Relaxed crystal structures

MnV2TeO7 (P-1), relaxed in r2SCAN+U:
{"group": "P-1", "cell": {"a": 6.71, "b": 6.906, "c": 7.843, "alpha": 94.22, "beta": 113.66, "gamma": 114.83}, "sites": [["Mn", "2i", 0.0573, 0.4322, 0.3213], ["V", "2i", 0.0081, 0.0671, 0.8268], ["V", "2i", 0.4737, 0.6129, 0.8306], ["Te", "2i", 0.4452, 0.8088, 0.2143], ["O", "2i", 0.0529, 0.1317, 0.3474], ["O", "2i", 0.1542, 0.7568, 0.2463], ["O", "2i", 0.2345, 0.0911, 0.0852], ["O", "2i", 0.2509, 0.595, 0.6173], ["O", "2i", 0.2888, 0.7251, 0.9417], ["O", "2i", 0.3224, 0.3181, 0.8667], ["O", "2i", 0.3538, 0.5147, 0.2457]]}
